Relaxed structures from a DFT study of bis(N,N'-diisopropylacetamidinato)magnesium adsorbed on hydroxylated α-Al2O3(0001), with 15.3 bridging OH per nm²

They can include metastable forms and reference structures, such as a clean host or a free molecule. Learned potentials proposed many of the starting structures, and made any amorphous part.

The free adsorbate (C16H34MgN4), relaxed in r2SCAN+rVV10:
55
C16H34MgN4
Mg -0.034 0.013 0.025
C -3.341 1.464 -0.76
C -2.152 2.21 -1.352
C -2.146 2.083 -2.876
N -0.945 1.67 -0.768
C 0.231 2.299 -0.784
C 0.419 3.705 -1.29
N 1.248 1.574 -0.317
C 2.577 2.114 -0.138
C 3.589 0.992 -0.34
C 2.736 2.729 1.255
H -3.265 0.398 -0.993
H -4.284 1.836 -1.166
H -3.362 1.572 0.326
H -2.269 3.274 -1.095
H -3.067 2.478 -3.312
H -1.302 2.618 -3.314
H -2.056 1.03 -3.155
H 1.018 3.695 -2.202
H -0.529 4.189 -1.511
H 0.958 4.308 -0.559
H 2.786 2.893 -0.884
H 4.611 1.35 -0.2
H 3.406 0.193 0.384
H 3.501 0.568 -1.341
H 2.569 1.962 2.015
H 3.738 3.142 1.396
H 2.008 3.525 1.421
C -0.632 0.026 3.672
C -0.22 -1.321 3.091
C 1.17 -1.717 3.592
N -0.256 -1.22 1.649
C -0.299 -2.274 0.834
C -0.449 -3.694 1.312
N -0.186 -1.973 -0.46
C -0.33 -2.957 -1.51
C -1.791 -3.084 -1.947
C 0.543 -2.542 -2.689
H -0.625 0.005 4.763
H 0.063 0.802 3.34
H -1.632 0.302 3.334
H -0.943 -2.07 3.449
H 1.475 -2.683 3.188
H 1.902 -0.972 3.268
H 1.197 -1.776 4.682
H -1.254 -4.197 0.777
H 0.468 -4.253 1.113
H -0.653 -3.746 2.378
H 0.014 -3.943 -1.168
H -1.907 -3.829 -2.738
H -2.143 -2.121 -2.326
H -2.432 -3.366 -1.111
H 0.233 -1.558 -3.05
H 1.59 -2.478 -2.39
H 0.457 -3.251 -3.514

A slab (Al49C16H55MgN4O84), relaxed in r2SCAN+rVV10 with the first 35 atoms held:
209
Lattice="12.5758 0 0 -6.2879 10.891 0 0 0 31" pbc="T T F"
Al 0.001 0 5
Al 8.085 1.556 5
Al 3.594 3.112 5
Al -0.897 4.668 5
Al 7.187 6.224 5
Al 2.696 7.78 5
Al -1.796 9.335 5
O 11.002 0.59 5.137
O 1.299 1.069 5.137
O 3.871 1.453 5.137
O 6.511 2.146 5.137
O 9.383 2.625 5.137
O -0.621 3.009 5.137
O 2.019 3.702 5.137
O 4.892 4.181 5.137
O 7.464 4.565 5.137
O -2.472 5.258 5.137
O 0.401 5.737 5.137
O 2.972 6.121 5.137
O 5.612 6.814 5.137
O -4.091 7.293 5.137
O -1.519 7.677 5.137
O 1.121 8.369 5.137
O 3.994 8.848 5.137
O 6.565 9.233 5.137
O -3.37 9.925 5.137
O -0.498 10.404 5.137
O 2.074 10.789 5.137
Al 5.391 1.038 6.002
Al 0.899 2.594 6.002
Al 8.984 4.149 6.002
Al 4.492 5.705 6.002
Al 0.001 7.261 6.002
Al -4.49 8.817 6.002
Al 3.594 10.373 6.002
Al 2.696 0.519 6.281
Al 10.78 2.075 6.28
Al 6.289 3.632 6.281
Al 1.797 5.187 6.28
Al -2.694 6.742 6.283
Al 5.391 8.298 6.281
Al 0.899 9.854 6.28
O 4.275 0.064 7.284
O 6.787 0.557 7.278
O 9.597 0.932 7.275
O -0.217 1.623 7.277
O 2.298 2.114 7.279
O 5.103 2.486 7.282
O 7.868 3.179 7.278
O 10.383 3.673 7.278
O 0.615 4.045 7.279
O 3.377 4.731 7.279
O 5.891 5.225 7.278
O 8.701 5.602 7.279
O -1.114 6.291 7.282
O 1.399 6.781 7.276
O 4.209 7.154 7.276
O 6.972 7.845 7.28
O -3.091 8.344 7.287
O -0.282 8.714 7.282
O 2.479 9.399 7.277
O 4.993 9.894 7.275
O -4.77 10.268 7.282
Al 0 -0.001 8.146
Al 8.085 1.556 8.147
Al 2.697 7.776 8.147
Al 3.592 3.111 8.152
Al -0.897 4.668 8.153
Al 7.189 6.224 8.152
Al -1.79 9.336 8.156
Al 5.387 1.039 8.613
Al 0.894 2.596 8.608
Al 8.982 4.153 8.614
Al 4.492 5.7 8.61
Al -0.001 7.261 8.613
Al -4.485 8.821 8.617
Al 3.589 10.373 8.608
O 8.358 0.118 9.457
O 11.184 0.478 9.46
O 1.103 0.961 9.452
O 3.864 1.654 9.479
O 6.696 2.036 9.458
O 9.2 2.518 9.457
O -0.62 3.235 9.465
O 2.205 3.589 9.463
O 4.704 4.068 9.465
O 7.463 4.791 9.463
O -2.287 5.149 9.472
O 0.217 5.632 9.468
O 2.974 6.338 9.463
O 5.797 6.697 9.463
O 8.303 7.191 9.469
O -1.52 7.902 9.466
O 1.308 8.251 9.464
O 3.81 8.738 9.453
O 6.569 9.457 9.46
O -3.177 9.83 9.5
O -0.693 10.305 9.482
Al 2.667 0.521 10.388
Al 10.778 2.075 10.382
Al 6.292 3.627 10.391
Al 1.802 5.179 10.384
Al -2.692 6.746 10.408
Al 5.389 8.295 10.374
Al 0.906 9.846 10.394
Al 12.552 0.017 10.713
Al 8.066 1.568 10.713
Al 3.573 3.119 10.726
Al -0.918 4.692 10.723
Al 7.166 6.243 10.723
Al 2.677 7.792 10.715
Al -1.792 9.343 10.732
O 5.115 2.645 11.546
O 6.921 0.449 11.579
H 4.875 0.601 11.648
O 9.608 1.1 11.556
O -0.42 1.547 11.615
O 2.431 1.989 11.561
H 0.33 2.167 11.621
O 7.677 3.098 11.601
O -2.046 3.558 11.607
H 8.431 3.711 11.633
O 0.621 4.215 11.582
O 3.176 4.641 11.637
O 6.039 5.111 11.61
H 3.94 5.245 11.65
O 8.704 5.776 11.575
O -1.317 6.208 11.636
O 1.568 6.656 11.622
O 4.22 7.32 11.564
O 6.762 7.78 11.601
O -2.935 8.239 11.602
H 7.506 8.407 11.599
O -0.251 8.875 11.571
O 2.292 9.321 11.602
O 5.131 9.779 11.587
H 3.049 9.933 11.604
O -4.764 10.46 11.585
H -0.581 6.844 11.671
O -2.148 10.854 11.79
H -1.662 3.267 12.437
H 6.407 4.816 12.447
H 2.013 6.349 12.416
H 5.505 9.509 12.429
H 7.195 0.179 12.459
H 9.752 1.327 12.474
H 2.532 1.765 12.491
H 5.199 2.804 12.486
H 0.762 4.55 12.468
H 8.868 6.034 12.482
H 4.39 7.593 12.465
H -2.603 8.06 12.491
H -0.081 9.146 12.486
H -4.651 10.788 12.485
H -4.519 7.832 13.526
H 12.288 0.274 13.646
H 6.694 2.703 13.611
H 2.379 10.366 13.641
Mg -2.099 10.723 13.949
H 6.865 9.672 14.082
H 7.824 0.949 14.178
H 4.585 4.065 14.228
H -2.447 6.471 14.223
H 0.932 7.435 14.32
H 1.176 3.116 14.359
C 8.272 0.01 14.505
N 2.356 0.784 14.466
C 8.241 7.434 14.52
N -2.145 8.544 14.529
N -0.245 9.78 14.468
C 6.408 10.583 14.475
N 4.266 2.004 14.596
C 6.464 3.11 14.596
H 2.624 4.105 14.6
H -0.508 6.451 14.613
H 7.746 6.461 14.59
C 2.949 1.976 14.695
H 6.956 4.085 14.67
C -0.827 8.583 14.666
C -2.854 7.295 14.836
C 2.1 3.21 14.931
C 4.975 3.259 14.874
C 0.021 7.353 14.915
H 5.582 10.29 15.129
H 9.109 0.26 15.164
C 1.137 0.522 15.242
H 7.762 8.093 15.245
C 0.976 10.034 15.243
H 6.918 2.462 15.346
H 0.636 1.466 15.486
H 1.491 9.089 15.453
H 1.83 3.34 15.981
H 0.311 7.247 15.962
C 4.829 3.693 16.337
C -2.728 6.904 16.312
H 6.297 0.667 16.436
H -4.208 9.836 16.384
H 5.437 4.581 16.527
H -3.33 6.016 16.518
H 3.804 3.924 16.619
H -1.705 6.693 16.615
C 0.579 10.64 16.592
C -4.756 10.761 16.569
H -3.105 7.72 16.934
H 5.188 2.891 16.986
H 2.189 0.533 17.137
H -0.06 9.948 17.146
H -5.633 10.535 17.183
H 1.455 10.867 17.205

A slab (Al49C16H55MgN4O84), relaxed in r2SCAN+rVV10 with the first 35 atoms held:
209
Lattice="12.5758 0 0 -6.2879 10.891 0 0 0 31" pbc="T T F"
Al 0.001 0 5
Al 8.085 1.556 5
Al 3.594 3.112 5
Al -0.897 4.668 5
Al 7.187 6.224 5
Al 2.696 7.78 5
Al -1.796 9.335 5
O 11.002 0.59 5.137
O 1.299 1.069 5.137
O 3.871 1.453 5.137
O 6.511 2.146 5.137
O 9.383 2.625 5.137
O -0.621 3.009 5.137
O 2.019 3.702 5.137
O 4.892 4.181 5.137
O 7.464 4.565 5.137
O -2.472 5.258 5.137
O 0.401 5.737 5.137
O 2.972 6.121 5.137
O 5.612 6.814 5.137
O -4.091 7.293 5.137
O -1.519 7.677 5.137
O 1.121 8.369 5.137
O 3.994 8.848 5.137
O 6.565 9.233 5.137
O -3.37 9.925 5.137
O -0.498 10.404 5.137
O 2.074 10.789 5.137
Al 5.391 1.038 6.002
Al 0.899 2.594 6.002
Al 8.984 4.149 6.002
Al 4.492 5.705 6.002
Al 0.001 7.261 6.002
Al -4.49 8.817 6.002
Al 3.594 10.373 6.002
Al 2.696 0.519 6.281
Al 10.779 2.075 6.28
Al 6.289 3.631 6.282
Al 1.798 5.187 6.28
Al -2.695 6.742 6.282
Al 5.391 8.297 6.281
Al 0.899 9.854 6.281
O 4.276 0.064 7.28
O 6.787 0.556 7.279
O 9.597 0.932 7.278
O -0.218 1.62 7.279
O 2.297 2.112 7.277
O 5.104 2.486 7.281
O 7.87 3.178 7.278
O 10.382 3.671 7.276
O 0.614 4.043 7.276
O 3.378 4.73 7.28
O 5.892 5.226 7.28
O 8.7 5.601 7.277
O -1.116 6.292 7.281
O 1.399 6.783 7.275
O 4.21 7.154 7.276
O 6.971 7.845 7.281
O -3.091 8.344 7.286
O -0.283 8.714 7.283
O 2.479 9.399 7.28
O 4.992 9.893 7.276
O -4.772 10.268 7.284
Al -0.899 4.667 8.147
Al 2.698 7.774 8.148
Al 6.286 10.888 8.149
Al 8.086 1.555 8.151
Al 3.592 3.107 8.152
Al 7.191 6.223 8.152
Al -1.791 9.339 8.153
Al 5.391 1.041 8.613
Al 0.893 2.595 8.605
Al 8.981 4.15 8.612
Al 4.493 5.7 8.611
Al -0.004 7.261 8.613
Al -4.488 8.819 8.617
Al 3.588 10.37 8.611
O 8.359 0.119 9.461
O 11.183 0.47 9.467
O 1.103 0.965 9.458
O 3.865 1.652 9.471
O 6.705 2.038 9.455
O 9.2 2.518 9.465
O -0.624 3.23 9.46
O 2.206 3.579 9.463
O 4.709 4.064 9.466
O 7.465 4.788 9.466
O -2.291 5.144 9.466
O 0.219 5.626 9.453
O 2.973 6.343 9.456
O 5.796 6.699 9.469
O 8.3 7.187 9.465
O -1.525 7.904 9.469
O 1.302 8.255 9.468
O 3.811 8.74 9.462
O 6.566 9.454 9.465
O -3.177 9.835 9.489
O -0.696 10.304 9.483
Al 2.664 0.524 10.376
Al 10.776 2.069 10.382
Al 6.297 3.626 10.397
Al 1.801 5.179 10.373
Al -2.693 6.737 10.409
Al 5.391 8.294 10.386
Al 0.905 9.852 10.394
Al 12.554 0.015 10.723
Al 8.065 1.57 10.722
Al 3.592 3.128 10.726
Al -0.918 4.683 10.712
Al 7.165 6.241 10.72
Al 2.676 7.798 10.716
Al -1.808 9.335 10.725
O 5.132 2.656 11.537
O 6.913 0.453 11.57
H 4.902 0.569 11.624
O 9.604 1.091 11.568
O -0.429 1.544 11.611
O 2.469 1.986 11.586
H 0.308 2.177 11.609
O 7.673 3.093 11.633
O -2.045 3.554 11.608
O 0.622 4.205 11.566
O 3.165 4.656 11.6
O 6.042 5.113 11.605
H 3.92 5.268 11.636
O 8.7 5.772 11.581
O -1.314 6.203 11.594
O 1.555 6.659 11.602
O 4.215 7.324 11.571
O 6.772 7.769 11.626
O -2.965 8.241 11.578
H 7.528 8.383 11.616
O -0.271 8.883 11.584
O 2.278 9.323 11.608
O 5.155 9.774 11.625
H 3.017 9.953 11.647
O -4.758 10.463 11.571
H 8.431 3.703 11.656
H -0.581 6.837 11.654
O -2.139 10.85 11.789
H -1.644 3.271 12.434
H 6.413 4.793 12.43
H 1.963 6.36 12.419
H 5.582 9.468 12.43
H 7.104 0.2 12.481
H 9.762 1.355 12.474
H 2.753 1.732 12.467
H 5.337 2.537 12.471
H 0.765 4.506 12.464
H 8.835 6.082 12.476
H 4.364 7.603 12.475
H -2.853 8.164 12.534
H -0.126 9.202 12.48
H -4.63 10.697 12.503
H 1.176 2.384 13.452
H 1.089 8.161 13.475
H 4.699 4.254 13.617
H -2.425 6.261 13.796
Mg -2.066 10.733 13.927
H 3.277 3.326 14.02
H -1.071 7.316 14.086
H -0.087 0.337 14.229
H 7.674 2.679 14.285
H 2.288 10.229 14.265
C 4.155 3.807 14.446
H 7.131 7.845 14.39
N 0.196 10.558 14.448
N 5.258 1.586 14.475
C 0.886 2.205 14.483
C 1.335 8.355 14.515
N -3.047 8.986 14.549
N -4.288 10.887 14.457
H -0.082 2.687 14.645
C -1.892 6.799 14.578
C 6.443 0.983 14.651
H 2.307 7.891 14.71
C -4.239 9.575 14.695
C 0.767 0.723 14.81
H 8.588 1.248 14.78
H 6.193 9.285 14.804
C 1.427 9.839 14.832
C 7.675 1.814 14.951
C 7.112 8.741 15.013
H 1.61 2.681 15.147
H 3.812 4.616 15.097
C 5.008 2.821 15.226
H 0.604 7.872 15.164
H -1.471 6.052 15.256
C -2.778 7.777 15.331
H 5.953 3.327 15.45
H -3.713 7.255 15.565
H 7.697 2.173 15.981
H 7.081 8.428 16.057
C 0.445 0.621 16.306
C 1.719 9.965 16.333
H 3.424 1.914 16.381
H -0.445 1.212 16.538
H -1.215 8.742 16.464
C 4.359 2.448 16.561
H 2.617 9.397 16.589
H -6.023 10.494 16.646
H 8.155 0.099 16.663
C -2.141 8.197 16.658
H 1.279 1.026 16.884
H 0.884 9.547 16.901
H 5.014 1.787 17.134
H 4.145 3.334 17.165
H -2.809 8.863 17.21
H -1.914 7.332 17.287

A slab (Al49C16H55MgN4O84), relaxed in r2SCAN+rVV10 with the first 35 atoms held:
209
Lattice="12.5758 0 0 -6.2879 10.891 0 0 0 31" pbc="T T F"
Al 0.001 0 5
Al 8.085 1.556 5
Al 3.594 3.112 5
Al -0.897 4.668 5
Al 7.187 6.224 5
Al 2.696 7.78 5
Al -1.796 9.335 5
O 11.002 0.59 5.137
O 1.299 1.069 5.137
O 3.871 1.453 5.137
O 6.511 2.146 5.137
O 9.383 2.625 5.137
O -0.621 3.009 5.137
O 2.019 3.702 5.137
O 4.892 4.181 5.137
O 7.464 4.565 5.137
O -2.472 5.258 5.137
O 0.401 5.737 5.137
O 2.972 6.121 5.137
O 5.612 6.814 5.137
O -4.091 7.293 5.137
O -1.519 7.677 5.137
O 1.121 8.369 5.137
O 3.994 8.848 5.137
O 6.565 9.233 5.137
O -3.37 9.925 5.137
O -0.498 10.404 5.137
O 2.074 10.789 5.137
Al 5.391 1.038 6.002
Al 0.899 2.594 6.002
Al 8.984 4.149 6.002
Al 4.492 5.705 6.002
Al 0.001 7.261 6.002
Al -4.49 8.817 6.002
Al 3.594 10.373 6.002
Al 2.696 0.519 6.281
Al 10.78 2.075 6.28
Al 6.289 3.631 6.281
Al 1.798 5.187 6.281
Al -2.695 6.743 6.28
Al 5.391 8.299 6.281
Al 0.899 9.854 6.28
O 4.275 0.065 7.28
O 6.789 0.558 7.277
O 9.598 0.933 7.278
O -0.215 1.621 7.282
O 2.297 2.116 7.28
O 5.106 2.489 7.279
O 7.869 3.177 7.28
O 10.382 3.67 7.277
O 0.616 4.044 7.279
O 3.376 4.732 7.282
O 5.89 5.226 7.278
O 8.699 5.6 7.278
O -1.115 6.289 7.277
O 1.4 6.782 7.277
O 4.208 7.155 7.279
O 6.97 7.845 7.28
O -3.093 8.339 7.277
O -0.283 8.712 7.278
O 2.479 9.4 7.28
O 4.993 9.895 7.279
O -4.774 10.269 7.28
Al 8.085 1.553 8.15
Al -0.896 4.667 8.145
Al 2.696 7.778 8.15
Al 3.595 3.109 8.153
Al 7.187 6.223 8.15
Al -1.796 9.335 8.15
Al -6.286 10.89 8.153
Al 5.386 1.037 8.612
Al 0.897 2.592 8.612
Al 8.978 4.149 8.609
Al 4.489 5.705 8.611
Al -0.003 7.264 8.609
Al -4.492 8.819 8.612
Al 3.593 10.373 8.611
O 8.362 0.12 9.463
O 11.187 0.478 9.468
O 1.114 0.964 9.472
O 3.867 1.674 9.464
O 6.696 2.032 9.465
O 9.196 2.52 9.465
O -0.622 3.233 9.462
O 2.199 3.587 9.476
O 4.702 4.076 9.466
O 7.46 4.788 9.463
O -2.29 5.146 9.462
O 0.214 5.636 9.461
O 2.972 6.342 9.466
O 5.795 6.7 9.467
O 8.297 7.186 9.463
O -1.525 7.899 9.458
O 1.309 8.254 9.465
O 3.808 8.742 9.463
O 6.566 9.457 9.464
O -3.187 9.814 9.471
O -0.683 10.298 9.462
Al 2.697 0.513 10.402
Al 10.779 2.073 10.383
Al 6.288 3.628 10.384
Al 1.796 5.185 10.384
Al -2.697 6.741 10.383
Al 5.392 8.299 10.384
Al 0.901 9.851 10.381
Al 12.56 0.019 10.726
Al 8.061 1.574 10.722
Al 3.572 3.125 10.725
Al -0.926 4.69 10.708
Al 7.163 6.242 10.722
Al 2.677 7.799 10.72
Al -1.814 9.352 10.72
O -0.268 8.862 11.543
O 6.937 0.44 11.606
O 9.604 1.103 11.572
O -0.42 1.551 11.622
O 2.465 1.991 11.625
H 0.339 2.16 11.627
O 5.119 2.656 11.556
O 7.662 3.097 11.627
O -2.049 3.559 11.604
H 8.416 3.711 11.646
O 0.61 4.228 11.573
O 3.172 4.649 11.636
O 6.038 5.111 11.611
O 8.704 5.767 11.566
O -1.325 6.208 11.62
O 1.563 6.664 11.625
H -0.58 6.833 11.643
O 4.219 7.324 11.57
O 6.767 7.769 11.619
O -2.951 8.225 11.599
H 7.519 8.386 11.633
O 2.276 9.32 11.625
O 5.136 9.783 11.601
H 3.03 9.935 11.645
O -4.77 10.445 11.588
O -2.209 10.867 11.636
H 4.832 0.591 11.656
H 3.932 5.257 11.651
H 7.321 0.148 12.437
H 2.874 1.681 12.439
H -1.653 3.283 12.433
H 6.432 4.816 12.436
H 2.011 6.357 12.418
H -2.595 7.956 12.448
H 5.511 9.505 12.44
H 9.751 1.382 12.475
H 5.29 2.897 12.466
H 0.707 4.59 12.453
H 8.878 6.015 12.473
H 4.396 7.587 12.473
H -0.079 9.079 12.456
H -4.608 10.687 12.505
H 0.33 2.456 13.813
H 1.775 3.479 13.836
H 12.283 0.457 13.889
H 6.854 8.979 13.889
H 3.801 3.479 14.04
H -1.188 7.679 13.959
H -0.251 10.193 14.01
H 5.776 1.897 14.092
H 1.321 9.355 14.154
C 1.183 2.768 14.412
H 0.4 7.032 14.356
H 5.246 9.1 14.642
C 6.295 9.397 14.73
C 0.479 9.775 14.713
C 0.14 0.024 14.804
C 2.032 1.587 14.789
H 6.169 3.496 14.763
C -0.51 7.459 14.787
N 1.558 0.338 14.885
C 5.559 2.6 14.901
C 4.072 2.94 14.961
N 3.336 1.693 15.053
H 0.82 3.268 15.312
H 0.839 10.608 15.321
H -0.993 6.705 15.412
C -0.217 8.73 15.583
H 6.692 8.946 15.645
H 5.867 2.123 15.836
Mg -2.954 10.666 15.778
H 10.864 0.278 15.91
C 11.921 0.542 16.005
H -0.585 1.625 16.105
C 3.803 3.868 16.148
H 4.402 4.779 16.072
N -1.435 9.317 16.098
H 2.753 4.157 16.203
H 0.469 8.47 16.4
H 12.303 0.09 16.924
H 4.065 3.36 17.08
C -1.846 9.153 17.357
N -2.912 9.878 17.683
H -0.758 7.355 17.818
C -1.134 8.242 18.324
H 7.183 8.972 18.277
H 1.432 0.583 18.51
H -4.217 7.769 18.807
H -0.278 8.756 18.768
C -4.63 8.754 19.029
C -3.543 9.83 18.984
H -1.789 7.926 19.133
C 2.154 0.312 19.284
H 2.936 1.073 19.295
H -2.806 9.61 19.769
H 7.462 8.715 20.008
H 1.644 0.321 20.249

The free adsorbate (C16H34MgN4), relaxed in r2SCAN+rVV10:
55
C16H34MgN4
Mg -0.009 -0.006 -0.032
C -1.173 -2.323 -2.661
C -0.253 -2.946 -1.618
C -1.015 -3.969 -0.774
N 0.289 -1.882 -0.803
C 1.382 -2.01 -0.05
C 2.253 -3.239 -0.044
N 1.646 -0.953 0.719
C 2.843 -0.848 1.523
C 2.524 -0.026 2.767
C 3.98 -0.199 0.732
H -1.989 -1.789 -2.165
H -1.609 -3.086 -3.309
H -0.628 -1.609 -3.279
H 0.549 -3.472 -2.158
H -1.436 -4.763 -1.395
H -0.364 -4.427 -0.027
H -1.833 -3.472 -0.246
H 2.173 -3.746 0.92
H 1.972 -3.942 -0.822
H 3.3 -2.969 -0.177
H 3.177 -1.841 1.855
H 3.405 0.092 3.401
H 2.179 0.97 2.473
H 1.733 -0.499 3.35
H 3.681 0.806 0.42
H 4.889 -0.117 1.332
H 4.212 -0.77 -0.169
C 1.191 2.331 -2.629
C 0.273 2.949 -1.581
C 1.045 3.947 -0.715
N -0.288 1.88 -0.786
C -1.383 2.01 -0.036
C -2.237 3.25 -0.015
N -1.663 0.946 0.716
C -2.863 0.846 1.516
C -4.008 0.225 0.713
C -2.559 0.002 2.748
H 0.639 1.634 -3.261
H 1.641 3.097 -3.262
H 1.996 1.777 -2.137
H -0.517 3.496 -2.116
H 0.396 4.402 0.035
H 1.852 3.429 -0.191
H 1.482 4.744 -1.321
H -3.288 2.996 -0.155
H -2.153 3.743 0.956
H -1.945 3.96 -0.783
H -3.184 1.839 1.861
H -4.919 0.148 1.311
H -3.723 -0.779 0.388
H -4.23 0.813 -0.179
H -2.227 -0.994 2.442
H -1.762 0.455 3.34
H -3.443 -0.112 3.379
